Relaxed point defects in SiGe7 (P-43m)

Each is one defect in a periodic cell, named by the atoms that it adds and removes. Nearby atoms may have rearranged, and its site needn't be the most stable one. Unless it was free, the lattice is the bulk crystal's, which may come from another functional.

One interstitial Si atom (Ge42Si7, charge +2), loosely relaxed in r2SCAN:
49
Lattice="-5.6411 -5.6411 5.6411 -5.6411 5.6411 5.6411 -5.6411 0 -11.2822" pbc="T T T"
Ge -6.975 1.315 -7.09
Si -5.582 -0.04 -5.66
Ge -8.461 -2.816 -5.641
Ge -8.506 2.683 -5.59
Ge -9.839 -4.313 -4.299
Ge -6.996 -1.418 -4.282
Ge -4.198 1.343 -4.263
Ge -9.928 1.274 -4.201
Si -11.189 -2.903 -2.888
Ge -2.775 -0.039 -2.851
Ge -11.24 2.829 -2.857
Ge -8.399 -0.034 -2.837
Ge -5.579 2.759 -2.836
Ge -9.787 -1.461 -1.42
Ge -12.665 -1.393 -1.421
Ge -4.212 -1.398 -1.429
Ge -12.652 1.448 -1.416
Ge -6.998 1.37 -1.411
Ge -9.839 4.21 -1.415
Ge -8.407 -2.893 0.009
Si -11.179 0.031 0.038
Si -5.614 -0.033 -0.029
Ge -8.398 2.808 -0.028
Ge -12.645 -1.44 1.439
Ge -7.02 -1.401 1.361
Ge -4.223 1.345 1.362
Ge -9.79 1.444 1.43
Ge -6.983 4.229 1.369
Ge -5.642 -2.825 2.791
Ge -14.082 -0.015 2.809
Ge -8.43 -0.026 2.805
Ge -2.803 -0.04 2.778
Ge -11.253 2.82 2.804
Ge -5.621 2.757 2.765
Ge -7.009 -4.269 4.207
Ge -9.852 -1.42 4.219
Ge -4.22 -1.427 4.208
Ge -12.633 1.374 4.207
Ge -7.015 1.371 4.222
Ge -4.271 4.202 4.209
Ge -8.459 -2.883 5.603
Si -11.253 -0.025 5.596
Si -5.623 -0.047 5.596
Ge -8.419 2.824 5.586
Ge -9.932 1.467 6.922
Ge -6.99 -1.475 6.96
Ge -7.008 4.224 7.004
Ge -8.512 0.055 8.335
Si -11.271 -0.016 11.249

One interstitial Si atom (Ge42Si7, charge +4), relaxed in r2SCAN:
49
Lattice="-5.6411 -5.6411 5.6411 -5.6411 5.6411 5.6411 -5.6411 0 -11.2822" pbc="T T T"
Ge -7.079 1.38 -7.036
Ge -8.507 -2.82 -5.79
Si -5.607 0.052 -5.68
Ge -8.484 2.817 -5.646
Ge -9.903 1.402 -4.262
Ge -10.047 -4.265 -4.249
Ge -7.051 -1.24 -4.223
Ge -4.241 1.382 -4.215
Si -7.71 -3.57 -3.57
Ge -11.3 2.829 -2.851
Ge -11.343 -2.779 -2.778
Ge -2.801 -0.002 -2.832
Ge -8.529 0.065 -2.763
Ge -9.896 -1.397 -1.394
Ge -12.644 1.34 -1.44
Ge -7.019 1.399 -1.396
Ge -7.007 -4.242 -1.256
Ge -4.18 -1.304 -1.307
Ge -9.947 4.177 -1.333
Ge -8.5 -2.775 0.047
Si -11.276 -0.005 0
Si -5.654 0.027 0.025
Ge -8.416 2.833 0.004
Ge -12.617 -1.463 1.34
Ge -7.027 -1.379 1.399
Ge -1.412 -1.39 1.399
Ge -9.831 1.35 1.351
Ge -4.248 1.41 1.391
Ge -7.021 4.241 1.412
Ge -11.265 -2.823 2.84
Ge -5.655 -2.846 2.812
Ge -14.11 -0.17 2.809
Ge -8.447 -0.005 2.84
Ge -2.83 0.007 2.799
Ge -11.114 2.847 2.838
Ge -5.634 2.806 2.818
Ge -9.85 -1.422 4.24
Ge -4.344 -1.305 4.187
Ge -7.038 1.411 4.234
Ge -4.241 4.219 4.222
Ge -7.039 -4.24 4.253
Ge -8.456 -2.836 5.646
Ge -8.456 2.805 5.638
Si -5.688 5.565 5.57
Si -11.204 -0.076 5.679
Si -5.681 0.029 5.654
Ge -7.053 -1.392 7.019
Ge -9.877 1.408 7.036
Ge -8.478 -0.024 8.456

One interstitial Si atom (Ge42Si7, charge -2), loosely relaxed in r2SCAN:
49
Lattice="-5.6411 -5.6411 5.6411 -5.6411 5.6411 5.6411 -5.6411 0 -11.2822" pbc="T T T"
Ge -7.077 1.245 -7.214
Ge -8.5 -2.745 -5.656
Si -5.638 0.041 -5.667
Ge -8.571 2.372 -5.675
Si -11.26 -5.498 -5.615
Ge -7.072 -1.317 -4.262
Ge -9.999 -4.025 -4.158
Ge -10.045 1.24 -4.179
Ge -4.208 1.33 -4.162
Ge -11.221 3.004 -2.98
Ge -11.432 -2.674 -2.764
Ge -5.672 -2.716 -2.802
Ge -2.734 -0.077 -2.825
Ge -14.079 0.127 -2.817
Ge -8.548 -0.062 -2.738
Ge -5.639 2.689 -2.675
Ge -12.638 1.689 -1.567
Ge -7.053 -4.138 -1.354
Ge -4.247 -1.346 -1.372
Ge -9.831 4.308 -1.434
Ge -7.098 1.335 -1.339
Ge -10.068 -1.34 -1.227
Ge -15.091 -1.119 -0.947
Si -11.309 0.424 -0.068
Si -5.68 -0.009 0.045
Ge -8.409 2.887 0.005
Ge -8.544 -2.797 0.06
Ge -12.092 -2.461 0.793
Si -13.26 -0.425 0.786
Ge -7.083 -1.382 1.407
Ge -4.332 1.421 1.418
Ge -9.864 1.566 1.427
Ge -6.902 4.201 1.422
Ge -2.864 -0.091 2.657
Ge -5.686 -2.778 2.821
Ge -8.492 0.042 2.792
Ge -14.162 0.225 2.855
Ge -5.431 2.986 2.986
Ge -7.043 -4.226 4.225
Ge -9.918 -1.349 4.236
Ge -4.288 -1.341 4.223
Ge -7.012 1.446 4.152
Ge -8.544 -2.841 5.621
Si -5.768 -0.023 5.612
Si -11.295 0.054 5.648
Ge -8.468 2.796 5.571
Ge -7.036 4.28 6.859
Ge -7.177 -1.366 7.006
Ge -9.914 1.451 7.041

One interstitial Si atom (Ge42Si7, charge -1, atomic moments summing to 0.4 μB), loosely relaxed in r2SCAN:
49
Lattice="-5.6411 -5.6411 5.6411 -5.6411 5.6411 5.6411 -5.6411 0 -11.2822" pbc="T T T"
Ge -7.025 1.391 -7.092
Ge -8.536 2.787 -5.713
Si -11.264 -5.56 -5.639
Ge -8.488 -2.76 -5.64
Si -5.617 0.053 -5.634
Ge -7.035 -1.334 -4.274
Ge -9.939 -4.129 -4.183
Ge -9.906 1.435 -4.222
Ge -4.193 1.36 -4.152
Ge -11.279 2.95 -2.89
Ge -5.676 -2.756 -2.807
Ge -11.336 -2.697 -2.815
Ge -8.446 0.042 -2.839
Ge -2.755 -0.038 -2.781
Ge -5.597 2.757 -2.632
Ge -12.654 1.551 -1.458
Ge -4.261 -1.361 -1.381
Ge -9.906 -1.309 -1.403
Ge -9.894 4.284 -1.392
Ge -7.041 -4.164 -1.341
Ge -7.07 1.378 -1.331
Ge -8.513 -2.775 0.04
Si -5.658 0.004 0.044
Si -11.359 0.093 -0.023
Ge -8.525 2.812 0.016
Si -13.609 -0.493 0.704
Ge -11.787 -2.301 0.763
Ge -1.405 -1.347 1.303
Ge -7.067 -1.367 1.426
Ge -9.959 1.416 1.444
Ge -4.252 1.406 1.406
Ge -7.044 4.214 1.384
Ge -5.674 -2.766 2.847
Ge -8.496 0.024 2.836
Ge -2.81 -0.013 2.771
Ge -5.642 2.841 2.803
Ge -14.133 0.11 2.913
Ge -4.256 -1.334 4.24
Ge -7.052 1.433 4.222
Ge -7.038 -4.207 4.262
Ge -9.89 -1.341 4.313
Si -5.655 0.057 5.635
Ge -8.488 2.831 5.617
Ge -8.473 -2.788 5.668
Si -11.308 0.04 5.681
Ge -7.075 -1.309 7.033
Ge -9.926 1.458 7.059
Ge -8.46 0.106 8.455
Ge -9.897 -1.309 9.853
